Relaxed structures: Pt3Mg on amorphous ZrO2

The learned potential PET-MAD made the oxide and the electrode by melting and quenching. DFT then relaxed the atoms toward forces of 0.1 eV/Å.

A periodic stack of oxide and electrode (Mg18O84Pt53Zr42), relaxed in r2SCAN:
197
Lattice="10.5 0 0 0 10.5 0 0 0 25.85" pbc="T T T"
Zr 3.058 2.655 0.102
Zr 3.573 9.549 0.081
Zr 0.897 6.073 0.316
O 7.877 7.793 0.65
Zr 9.272 9.469 0.601
Zr 9.832 2.476 0.773
Zr 6.577 1.172 0.917
O 0.245 4.341 1.116
O 0.043 0.521 1.243
O 4.982 2.782 1.203
O 0.039 7.841 1.207
O 4.869 8.209 1.179
O 3.309 0.65 1.308
O 7.756 2.9 1.383
Zr 6.392 4.432 1.746
O 7.529 9.999 1.702
O 4.62 5.744 1.805
O 2.313 2.794 2.042
O 2.45 8.915 2.118
O 1.868 6.138 2.261
Zr 6.854 8.14 2.337
Zr 1.654 0.299 2.493
O 7.316 6.034 2.651
Zr 3.68 7.346 2.794
O 5.71 0.978 2.943
O 10.189 2.588 2.915
Zr 1.071 4.184 3.132
Zr 4.146 2.466 3.2
Zr 0.571 7.639 3.239
O 8.619 8.092 3.482
O 5.65 3.865 3.604
O 0.325 9.69 3.603
O 10.246 5.762 3.65
O 5.349 7.916 3.817
O 8.372 0.725 4.034
O 2.718 1.043 4.062
O 2.882 4.042 4.161
Zr 8.392 6.147 4.392
O 2.328 7.572 4.401
O 8.167 4.173 4.627
Zr 6.45 0.654 4.838
Zr 9.299 2.422 4.796
Zr 9.353 9.637 5.093
O 4.815 2.084 5.215
O 0.548 3.533 5.156
O 10.378 7.807 5.391
O 6.596 6.156 5.507
O 7.356 9.311 5.467
Zr 6.162 4.01 5.658
O 4.922 9.899 5.663
O 7.347 2.187 5.926
Zr 3.327 0.629 5.964
O 10.029 0.86 5.972
Zr 2.374 3.955 6.115
Zr 5.802 7.991 6.127
O 4.329 4.563 6.402
Zr 1.843 7.785 6.396
O 1.902 9.822 6.483
O 3.909 7.444 6.569
O 1.603 5.692 6.771
O 2.389 2.09 7.083
Mg 0.716 0.722 7.52
Mg 10.307 5.697 7.689
Pt 5.332 0.059 7.782
Mg 7.381 1.826 7.904
Mg 4.139 5.918 7.852
Pt 7.868 4.61 8.209
Pt 7.887 7.153 8.316
Pt 10.291 8.211 8.732
Pt 8.059 9.742 8.775
Mg 3.561 1.946 8.907
Pt 5.471 3.776 8.884
Pt 5.66 8.239 9.13
Pt 9.536 1.363 9.484
Pt 10.053 3.977 9.717
Pt 3.345 7.221 9.926
Pt 1.033 10.184 9.917
Pt 0.925 6.232 10.043
Pt 3.662 9.883 9.99
Pt 3.13 4.517 10.074
Pt 6.119 0.58 10.164
Pt 1.449 2.334 10.4
Pt 7.552 3.002 10.389
Mg 5.618 5.844 10.584
Pt 8.298 5.785 10.773
Mg 7.391 8.607 11.138
Pt 5.097 3.05 11.418
Pt 9.444 10.218 11.665
Pt 10.006 7.624 11.758
Pt 1.976 8.678 11.918
Pt 4.796 8.271 11.989
Pt 9.641 2.333 12.124
Pt 4.324 0.648 12.318
Pt 2.425 6.156 12.312
Pt 10.243 5.004 12.368
Pt 7.179 1.092 12.519
Pt 1.576 0.754 12.578
Pt 2.074 3.494 12.655
Pt 6.719 6.62 12.95
Mg 7.601 3.968 12.954
Mg 4.421 4.736 13.276
Pt 8.562 8.614 13.678
Pt 5.443 2.474 14.04
Mg 0.648 7.685 14.15
Mg 5.905 9.82 14.087
Pt 9.646 0.602 14.172
Pt 3.06 9.452 14.157
Mg 10.496 3.256 14.377
Pt 4.311 7.059 14.372
Pt 8.875 5.934 14.547
Mg 2.787 1.666 14.636
Pt 2.019 5.317 14.742
Pt 6.347 4.943 15.274
Pt 7.417 1.516 15.484
Pt 6.844 7.573 15.494
Pt 3.824 3.757 15.919
Pt 8.357 9.698 16.112
Pt 4.796 1.072 16.288
Pt 8.785 3.757 16.315
Pt 2.317 7.647 16.252
Pt 4.721 8.966 16.33
Pt 0.384 1.251 16.451
Pt 1.009 3.794 16.653
Pt 2.486 10.287 16.746
Pt 0.136 6.262 16.752
Mg 4.462 6.153 16.991
Pt 0.15 9.037 17.003
Mg 6.16 3.166 17.147
Mg 8.095 6.151 17.289
Mg 2.779 2.177 17.668
Mg 8.732 1.414 17.843
Pt 6.774 8.501 17.933
O 6.309 3.677 19
O 4.487 6.114 19.007
O 8.135 5.692 19.319
Zr 0.654 9.521 19.505
O 3.126 2.468 19.55
Zr 10.3 5.88 19.592
O 8 1.693 19.662
O 5.206 1.125 19.836
O 1.725 5.147 19.75
O 10.072 3.731 19.905
Zr 6.237 6.613 19.918
O 0.873 7.545 19.949
O 6.673 8.686 20.018
O 2.844 9.037 20.049
O 1.318 0.861 20.174
Zr 2.903 6.902 20.235
Zr 4.883 3.285 20.338
Zr 8.036 3.7 20.272
Zr 6.88 0.154 20.488
Zr 3.361 0.41 20.468
O 9.368 9.639 20.464
Zr 1.484 3.275 20.599
O 6.299 4.871 21.217
O 4.824 7.274 21.244
O 3.361 4.165 21.423
O 9.776 5.907 21.586
O 5.683 2.559 22.021
O 5.246 10.233 22.007
O 2.51 6.683 22.163
O 7.725 0.419 22.344
O 2.963 1.149 22.292
O 8.442 3.348 22.256
O 1.015 3.671 22.542
O 0.862 9.238 22.526
Zr 9.266 9.506 22.468
O 7.538 8.215 22.702
Zr 5.445 8.326 22.784
O 10.052 0.799 23.257
Zr 2.739 4.736 23.296
Zr 9.748 4.891 23.311
Zr 6.066 4.287 23.381
Zr 4.924 1.24 23.539
O 7.681 5.473 23.491
O 4.575 5.684 23.581
Zr 8.398 1.895 23.721
Zr 1.896 7.944 23.652
O 3.702 8.888 23.727
Zr 1.5 0.68 23.775
O 4.038 3.155 24
O 1.144 5.949 24.029
O 6.511 2.389 24.407
O 9.266 8.847 24.532
Zr 7.899 7.204 24.586
O 9.396 3.32 24.731
O 5.861 7.589 24.653
O 3.343 0.911 24.764
O 1.579 9.628 25.048
O 9.553 6.085 25.065
O 5.544 0.101 25.339
O 1.189 2.13 25.267
O 8.475 0.924 25.645
O 2.82 4.744 25.56
O 6.148 4.984 25.626
O 2.703 7.378 25.595
Zr 4.545 6.295 25.678

A periodic stack of oxide and electrode (Mg18O84Pt53Zr42), relaxed in r2SCAN:
197
Lattice="10.5 0 0 0 10.5 0 0 0 26.2227" pbc="T T T"
O 5.887 10.131 0.086
Zr 2.147 3.286 0.324
Zr 6.887 5.75 0.324
Zr 7.311 1.048 0.642
O 3.112 1.415 0.554
Zr 9.511 3.411 0.676
O 0.684 4.798 0.915
O 2.915 6.595 1.273
O 0.155 7.338 1.331
Zr 9.135 8.848 1.36
O 8.679 5.211 1.581
Zr 2.094 8.567 1.661
O 0.339 2.314 1.753
O 7.896 2.811 1.799
O 5.911 5.123 2.034
O 0.424 9.776 2.034
O 8.456 0.25 2.195
O 5.808 1.345 2.152
O 3.293 3.426 2.154
O 3.577 9.861 2.353
O 7.987 7.805 2.536
Zr 3.831 1.448 2.582
Zr 3.837 5.353 2.671
Zr 0.046 5.805 2.796
Zr 0 0.939 3.173
Zr 7.477 4.339 3.217
O 1.967 1.205 3.61
O 2.313 7.993 3.571
O 6.078 9.617 3.637
O 1.803 5.26 3.697
O 4.699 6.954 3.676
Zr 7.11 0.923 3.886
O 9.356 4.724 4.058
O 8.99 1.953 4.228
O 6.419 3 4.211
Zr 4.222 8.966 4.201
O 10.278 7.159 4.364
Zr 7.282 8.147 4.397
O 4.269 1.04 4.642
O 4.136 4.508 4.591
O 7.143 5.941 4.708
O 8.448 9.797 4.672
O 0.29 0.276 5.328
Zr 1.559 7.539 5.412
O 0.973 2.815 5.527
Zr 2.302 0.918 5.644
Zr 2.27 4.386 5.584
Zr 5.13 6.12 5.643
O 2.811 9.405 5.628
O 5.548 8.109 5.685
O 6.734 1.1 5.836
Zr 9.095 5.87 5.893
Zr 5.407 2.538 5.976
Zr 9.614 2.315 6.113
O 3.112 6.398 6.093
O 0.637 5.601 6.202
O 8.354 7.738 6.199
Zr 9.42 9.534 6.443
O 3.33 2.682 6.451
O 8.646 3.991 6.629
O 5.695 4.474 6.679
O 0.562 8.423 6.914
O 9.037 0.797 7.275
Pt 1.004 5.035 8.254
Mg 3.166 2.771 8.409
Pt 1.642 0.645 8.597
Pt 5.712 4.676 8.722
Pt 5.953 2.054 8.787
Pt 8.209 3.846 8.769
Mg 0.74 8.122 8.849
Pt 6.717 7.229 8.94
Mg 8.387 1.095 9.092
Pt 0.155 2.678 9.145
Pt 9.293 6.325 9.071
Pt 6.314 9.892 9.177
Mg 4.197 8.215 9.39
Pt 3.183 5.123 9.544
Pt 8.738 8.867 9.544
Pt 4.009 0.527 9.69
Pt 2.117 9.436 10.556
Pt 10.374 0.397 10.667
Pt 1.037 6.098 10.73
Pt 4.426 3.082 10.922
Pt 5.215 6.107 10.886
Pt 6.931 3.876 11.035
Mg 1.744 3.134 11.066
Pt 9.541 4.392 11.206
Mg 7.878 6.62 11.312
Pt 6.035 0.948 11.592
Pt 6.043 8.527 11.605
Pt 10.409 8.255 11.758
Pt 8.615 1.983 11.994
Pt 8.282 9.789 11.998
Pt 3.442 7.796 12.051
Pt 3.319 1.022 12.233
Pt 3.196 5.108 12.312
Pt 0.733 1.496 12.919
Pt 0.754 4.255 13.21
Pt 1.783 9.55 13.312
Pt 9.307 6.137 13.366
Mg 4.891 9.759 13.438
Mg 5.417 6.305 13.549
Mg 1.319 6.902 13.646
Pt 6.862 3.491 13.697
Mg 3.928 3.033 13.759
Pt 7.295 0.728 14.009
Pt 7.488 8.19 14.101
Mg 9.745 9.94 14.23
Mg 9.308 2.689 14.477
Pt 3.422 7.978 14.85
Pt 3.222 0.612 14.948
Pt 2.815 5.141 15.011
Pt 1.511 2.714 15.308
Pt 5.553 1.987 15.581
Mg 7.911 5.57 15.572
Pt 9.835 7.621 15.617
Pt 5.471 4.594 15.71
Pt 0.058 5.033 15.686
Pt 5.862 9.809 15.833
Pt 5.824 7.221 16.031
Pt 1.272 9.395 16.08
Pt 10.214 0.94 16.577
Pt 1.583 6.899 16.821
Pt 7.618 1.032 16.952
Pt 9.046 3.306 16.951
Mg 8.057 8.867 16.989
Mg 3.708 8.835 17.307
Pt 2.226 1.021 17.424
Pt 3.917 5.96 17.448
Pt 3.699 3.303 17.5
Mg 1.16 3.858 17.745
Pt 4.863 0.822 17.762
Mg 6.506 3.334 17.842
Mg 9.26 1.484 19.029
O 8.043 8.659 18.969
O 4.454 9.49 19.034
O 0.979 4.899 19.366
O 6.071 3.497 19.719
Zr 2.445 6.367 19.69
O 1.367 8.288 19.685
Zr 6.3 9.263 19.942
Zr 9.832 8.423 19.966
Zr 4.117 3.002 20.129
O 9.773 10.481 20.199
O 9.069 3.058 20.259
Zr 2.864 9.679 20.513
O 9.116 6.419 20.613
O 3.301 4.692 20.848
O 2.897 1.375 20.876
Zr 10.231 4.685 20.887
O 3.565 7.637 20.902
O 7.146 0.305 20.97
O 6.466 7.702 21.151
Zr 7.261 3.273 21.349
O 4.762 9.796 21.592
O 1.189 6.248 21.703
O 5.388 2.405 21.945
O 9.626 8.674 21.965
Zr 8.969 0.135 22.1
O 1.662 9.773 22.101
O 0.788 3.59 22.374
O 8.793 4.43 22.44
O 6.406 4.78 22.421
Zr 7.946 6.417 22.411
Zr 4.799 7.83 22.606
Zr 1.907 1.528 22.706
O 7.886 1.959 22.827
Zr 5.92 0.573 22.883
Zr 2.354 4.982 22.854
O 10.38 1.215 23.046
Zr 0.919 7.991 23.198
O 3.185 3.168 23.263
O 7.557 9.93 23.48
O 4.212 5.694 23.564
O 9.547 6.728 23.579
O 6.61 7.276 23.639
O 2.979 7.813 23.619
Zr 5.161 3.743 23.844
Zr 9.509 2.991 23.886
O 5.114 9.388 24.028
O 2.861 0.609 24.07
O 5.402 1.677 24.529
O 1.495 5.95 24.504
O 0.4 8.329 25.027
Zr 6.899 8.753 25.097
O 0.659 2.869 25.206
O 9.193 4.648 25.198
O 6.36 4.357 25.318
Zr 3.496 6.665 25.45
Zr 3.978 0.006 25.563
O 8.557 2.118 25.561
Zr 10.234 6.394 25.57
O 3.479 4.526 25.753
O 5.462 7.101 25.988
O 8.253 7.317 26.053
O 3.071 8.76 26.098
O 8.354 9.892 26.052

A periodic stack of oxide and electrode (Mg18O84Pt53Zr42), relaxed in r2SCAN:
197
Lattice="10.5 0 0 0 10.5 0 0 0 26.1304" pbc="T T T"
O 2.836 2.305 0.034
Zr 3.82 4.261 0.027
Zr 7.447 9.658 0.067
Zr 7.515 2.339 0.217
O 5.492 5.533 0.155
O 9.44 3.317 0.279
O 1.564 8.332 0.476
O 0.812 0.86 0.801
O 5.977 0.451 1.029
O 8.55 0.763 0.977
O 2.748 5.711 0.974
O 9.441 8.955 1.005
O 7.809 6.226 1.22
O 3.33 10.486 1.238
O 0.072 5.992 1.607
Zr 5.834 6.905 1.644
O 1.204 3.45 1.743
O 4.42 8.297 1.769
O 7.303 3.285 2.014
O 6.999 8.65 1.97
Zr 2.493 1.772 2.097
O 3.887 3.63 2.221
Zr 9.63 3.98 2.232
Zr 2.374 8.803 2.249
Zr 9.968 0.123 2.32
Zr 9.143 7.341 2.372
Zr 2.212 4.99 2.861
Zr 5.359 9.94 2.86
O 1.585 0.19 3.103
O 0.254 8.633 3.136
O 9.867 2.186 3.247
Zr 5.684 2.718 3.167
O 4.189 1.202 3.281
O 2.359 7.005 3.291
O 8.708 5.357 3.395
O 5.785 6.369 3.527
O 6.648 0.983 3.657
O 3.64 9.239 4.025
O 0.444 4.526 4.062
O 9.055 10.287 4.084
O 2.266 2.478 4.327
O 8.7 7.546 4.507
O 6.243 9.133 4.701
O 3.042 5.107 4.828
O 5.612 3.527 4.904
Zr 2.648 0.31 5.008
Zr 0.317 2.583 5.075
Zr 9.484 5.652 5.208
Zr 6.444 7.129 5.194
Zr 7.512 0.042 5.34
Zr 2.757 7.28 5.264
Zr 10.3 9.029 5.304
O 0.601 0.666 5.557
O 0.562 6.94 5.641
O 1.886 9.056 5.829
O 7.461 5.506 5.869
Zr 3.378 3.475 5.995
O 4.616 7.223 6.042
O 9.3 3.651 6.146
O 3.747 1.352 6.307
O 6.872 1.579 6.464
O 8.785 9.465 6.497
Zr 6.982 3.628 6.627
O 1.504 3.324 6.758
O 4.967 3.499 7.353
Mg 5.19 1.38 7.658
Pt 1.195 6.466 7.797
Mg 10.397 3.904 7.899
Pt 3.918 6.628 7.97
Pt 8.975 7.261 8.163
Pt 6.41 7.575 8.511
Pt 7.748 5.082 9.008
Pt 7.558 2.456 9.132
Mg 5.067 4.401 9.067
Pt 0.351 8.724 9.129
Pt 7.176 10.121 9.472
Pt 10.024 0.654 9.587
Pt 2.529 5.308 9.765
Mg 2.003 2.551 9.875
Mg 10.428 6.076 10.06
Pt 2.104 10.429 10.202
Pt 5.359 1.559 10.268
Pt 4.697 9.531 10.308
Pt 9.716 3.274 10.399
Pt 4.805 6.773 10.537
Mg 2.435 7.85 10.575
Mg 7.753 7.599 10.666
Pt 4.013 3.585 11.38
Mg 6.891 3.905 11.39
Pt 8.226 1.099 11.465
Mg 9.987 9.532 11.638
Pt 1.175 4.242 11.816
Pt 0.792 1.466 12.084
Pt 8.995 5.423 12.108
Mg 3.823 0.759 12.359
Pt 6.769 9.516 12.482
Pt 0.765 6.921 12.555
Pt 3.402 5.861 12.656
Pt 6.457 6.582 12.695
Pt 4.335 8.44 12.818
Pt 1.819 9.544 12.839
Pt 6.234 1.782 13.071
Pt 8.896 2.932 13.238
Pt 8.848 7.845 13.227
Pt 2.505 2.793 13.637
Pt 5.436 4.269 13.674
Mg 0.689 4.735 14.327
Mg 8.108 0.396 14.406
Mg 7.924 5.329 14.533
Pt 2.497 7.476 14.563
Pt 10.458 9.559 14.731
Pt 5.231 10.326 14.675
Pt 0.149 1.699 14.777
Mg 5.476 7.498 14.976
Mg 2.597 0.259 15.198
Pt 3.266 4.886 15.157
Pt 7.103 2.949 15.394
Pt 4.335 2.36 15.53
Pt 10.464 7.015 15.487
Pt 8.102 8.511 15.678
Pt 9.667 3.773 16.206
Pt 1.781 2.864 16.495
Pt 1.759 8.632 16.805
Pt 8.648 1.394 16.858
Pt 6.059 4.989 16.907
Pt 8.523 6.039 16.933
Pt 3.797 6.772 16.992
Pt 4.254 9.354 17.016
Pt 6.718 10.182 17.135
Pt 0.611 0.464 17.213
Mg 1.187 5.504 17.41
Pt 6.375 7.595 17.447
Pt 5.993 2.231 17.616
Pt 3.742 4.105 17.693
Mg 9.664 8.701 17.688
Zr 7.294 5.449 19.312
O 1.457 6.119 19.281
O 4.923 1.444 19.351
Mg 2.362 2.393 19.377
O 9.806 8.733 19.636
Zr 3.459 6.113 19.711
Zr 4.22 9.946 19.774
O 4.036 7.939 19.902
O 0.327 2.361 20.048
O 5.338 5.077 20.044
O 9.237 5.498 20.005
Zr 0.23 0.219 20.108
O 2.329 0.482 20.082
O 7.574 3.541 20.117
Zr 5.577 2.946 20.571
O 6.938 7.029 20.642
O 6.009 9.699 20.726
Zr 0.218 6.786 20.772
Zr 7.923 8.949 20.763
Zr 9.589 3.638 20.942
O 8.841 0.325 20.962
O 3.331 2.773 21.275
O 1.622 7.954 21.575
O 3.514 5.748 21.764
O 0.573 4.993 21.863
O 9.24 7.699 21.898
O 3.706 10.008 21.942
O 0.608 0.373 22.128
O 6.143 1.613 22.051
Zr 5.679 6.271 22.096
O 5.895 4.211 22.319
Zr 2.511 1.209 22.373
O 9.021 2.726 22.57
O 7.567 9.433 22.75
O 4.794 7.939 22.923
Zr 5.577 10.114 22.861
Zr 8.952 0.821 23.073
Zr 2.346 4.628 23.1
Zr 2.729 8.257 23.145
O 7.236 6.338 23.42
O 1.723 2.685 23.537
O 4.32 1.269 23.75
Zr 5.807 2.842 23.752
Zr 8.86 7.812 23.851
O 4.088 4.115 24.158
O 2.479 6.503 24.155
O 0.462 8.047 24.289
O 2.345 10.005 24.316
O 7.325 1.201 24.51
O 10.388 1.186 24.554
O 9.071 9.689 24.674
O 7.3 3.794 24.834
O 5.534 9.736 24.917
O 9.498 6.153 25.043
O 1.487 4.534 25.162
Zr 7.502 5.686 25.385
O 7.357 7.833 25.4
Zr 0.55 9.82 25.368
Zr 0.795 2.638 25.573
Zr 0.983 6.473 25.746
Zr 4.381 0.66 25.769
O 5.361 2.575 25.938

A periodic stack of oxide and electrode (Mg18O84Pt53Zr42), relaxed in r2SCAN:
197
Lattice="10.5 0 0 0 10.5 0 0 0 25.4876" pbc="T T T"
Zr 0.39 7.458 0.037
Zr 6.746 2.005 0.149
Zr 7.741 5.482 0.053
O 8.181 0.259 0.226
O 8.596 3.273 0.16
Zr 4.066 6.612 0.294
Zr 4.013 10.104 0.372
O 2.237 6.111 0.726
O 10.417 1.572 1.061
O 8.372 7.468 1.138
O 0.266 4.149 1.279
O 5.078 1.333 1.409
O 3.524 8.374 1.396
O 0.017 9.321 1.391
O 2.626 0.629 1.53
O 5.873 9.27 1.702
O 2.93 3.836 1.891
O 7.868 4.834 2.018
O 5.191 6.306 1.993
O 0.268 6.827 2.019
O 7.433 1.988 2.175
Zr 9.172 3.117 2.225
Zr 1.551 5.201 2.539
Zr 0.839 0.375 2.554
Zr 3.632 2.226 2.672
Zr 6.548 0.287 2.99
Zr 9.389 7.99 2.981
Zr 4.49 7.985 3.172
O 8.317 9.786 3.203
Zr 6.449 5.299 3.366
O 9.989 1.648 3.608
O 10.208 4.245 3.721
O 2.787 6.661 3.664
O 2.042 1.595 3.849
O 4.995 3.809 3.785
O 7.863 6.853 3.963
O 4.905 1.202 4.097
O 0.281 9.498 4.099
O 3.17 9.201 4.229
O 5.782 9.195 4.365
O 2.178 4.213 4.478
O 7.514 4.113 4.71
O 5.325 6.557 4.665
O 10.443 6.951 4.675
O 7.401 1.212 4.827
Zr 0.694 2.809 4.968
Zr 9.103 0.187 5.083
Zr 1.672 8.049 5.117
Zr 5.986 2.677 5.291
Zr 3.669 5.24 5.311
Zr 9.165 5.424 5.287
Zr 4.344 10.178 5.732
Zr 6.828 7.869 5.807
O 8.334 9.095 5.966
O 10.154 1.477 6.221
O 3.003 6.876 6.235
O 10.229 4.138 6.331
O 5.056 4.194 6.39
O 5.202 1.289 6.618
O 7.863 6.273 6.553
O 5.274 8.727 6.863
Pt 2.142 9.656 7.371
Mg 10.127 2.834 7.772
Pt 1.732 6.939 7.853
Pt 2.205 4.276 7.966
Pt 2.191 1.633 8.126
Mg 5.127 4.687 8.277
Mg 5.027 1.345 8.513
Mg 4.215 8.24 8.505
Pt 7.707 6.095 8.665
Mg 10.367 0.013 9.127
Pt 7.796 0.779 9.128
Pt 7.187 3.401 9.25
Pt 8.258 8.714 9.395
Pt 10.202 6.929 9.477
Pt 1.624 8.789 9.848
Pt 3.453 5.879 9.921
Pt 3.552 3.102 9.959
Pt 9.429 2.515 10.161
Pt 5.947 9.656 10.213
Pt 3.402 0.218 10.337
Pt 0.824 4.514 10.281
Pt 6.107 6.973 10.417
Pt 1.317 1.731 10.833
Pt 5.851 1.753 10.915
Mg 8.634 5.158 10.946
Pt 5.571 4.497 11.117
Pt 3.905 8.177 11.313
Mg 8.209 0.247 11.643
Pt 1.418 6.785 11.585
Pt 8.357 7.67 11.842
Pt 0.46 9.9 11.974
Pt 10.184 3.544 12.493
Pt 2.362 3.551 12.492
Pt 7.488 3.271 12.552
Pt 4.899 10.351 12.622
Pt 3.681 5.847 12.734
Mg 4.81 2.677 13.018
Mg 5.965 7.394 13.065
Mg 2.272 0.968 13.306
Mg 2.572 8.285 13.529
Pt 10.312 7.664 13.573
Pt 9.697 1.124 13.68
Pt 8.512 5.59 13.653
Pt 5.902 4.881 14.005
Mg 1.257 5.479 13.997
Pt 6.968 1.066 14.051
Mg 8.334 9.21 14.276
Pt 0.861 3.057 14.836
Pt 0.699 9.819 14.839
Pt 5.737 9.281 14.933
Pt 4.447 1.066 15.013
Pt 3.479 3.748 14.982
Pt 8.655 3.241 15.073
Pt 3.737 6.531 15.456
Pt 6.466 6.853 15.764
Pt 3.191 9.236 15.822
Pt 9.069 7.163 15.916
Pt 1.241 7.317 15.92
Pt 2.03 1.137 16.13
Pt 8.693 0.657 16.232
Pt 0.066 4.997 16.501
Pt 5.321 4.605 16.691
Mg 6.791 2.325 16.944
Pt 7.963 4.821 17.004
Pt 7.483 8.965 17.062
Mg 10.247 2.48 17.238
Mg 2.556 4.785 17.31
Mg 10.273 9.272 17.315
Pt 5.356 0.046 17.45
Pt 4.043 2.412 17.386
Mg 4.597 7.963 17.558
O 5.497 6.858 18.838
O 7.343 2.16 18.986
O 0.573 2.743 18.997
O 0.683 9.673 19.004
O 7.932 5.818 19.078
O 2.953 1.11 19.203
O 0.379 6.655 19.316
O 3.294 8.161 19.305
Zr 7.564 0.144 19.402
O 2.529 4.778 19.48
Zr 7.14 4.024 19.644
Zr 0.338 4.706 19.69
O 5.122 4.305 19.79
Zr 7.231 7.464 19.907
O 6.046 9.288 19.949
Zr 0.954 0.99 19.986
Zr 3.616 2.891 20.098
Zr 4.172 6.181 20.065
Zr 1.315 8.159 20.141
Zr 4.111 10.035 20.061
O 8.617 9.006 20.193
O 9.488 1.041 20.498
O 9.064 4.085 20.739
O 2.272 9.948 21.17
O 4.515 1.311 21.279
O 5.768 6.574 21.347
O 1.877 2.265 21.366
O 7.217 0.482 21.512
O 6.79 3.362 21.598
O 2.914 7.062 21.596
O 0.689 5.257 21.714
O 8.407 7.042 21.749
Zr 8.519 2.108 22.025
O 3.767 4 22.031
O 0.407 8.538 21.989
O 4.607 9.197 22.132
Zr 8.951 9.142 22.238
Zr 9.227 5.39 22.557
Zr 5.644 0.483 22.87
Zr 2.382 5.437 22.863
Zr 2.431 8.87 23.044
O 9.396 0.427 23.133
Zr 5.544 7.561 23.095
Zr 2.703 2.104 23.217
O 9.617 3.384 23.193
Zr 5.674 3.971 23.245
O 7.026 8.972 23.289
O 7.378 5.198 23.48
O 7.105 1.974 23.625
O 4.407 5.742 23.81
O 3.316 0.194 23.857
O 4.671 2.298 23.879
O 1.66 6.976 23.9
O 1.936 3.871 24.096
O 1.01 1.523 24.245
O 4.031 8.249 24.424
O 9.325 8.616 24.455
O 9.697 5.788 24.627
O 1.334 9.271 24.748
O 5.79 10.486 24.884
Zr 10.192 0.05 25.021
Zr 0.138 3.243 24.972
O 6.324 7.081 25.047
O 6.122 4.019 25.37
Zr 7.387 8.922 25.485
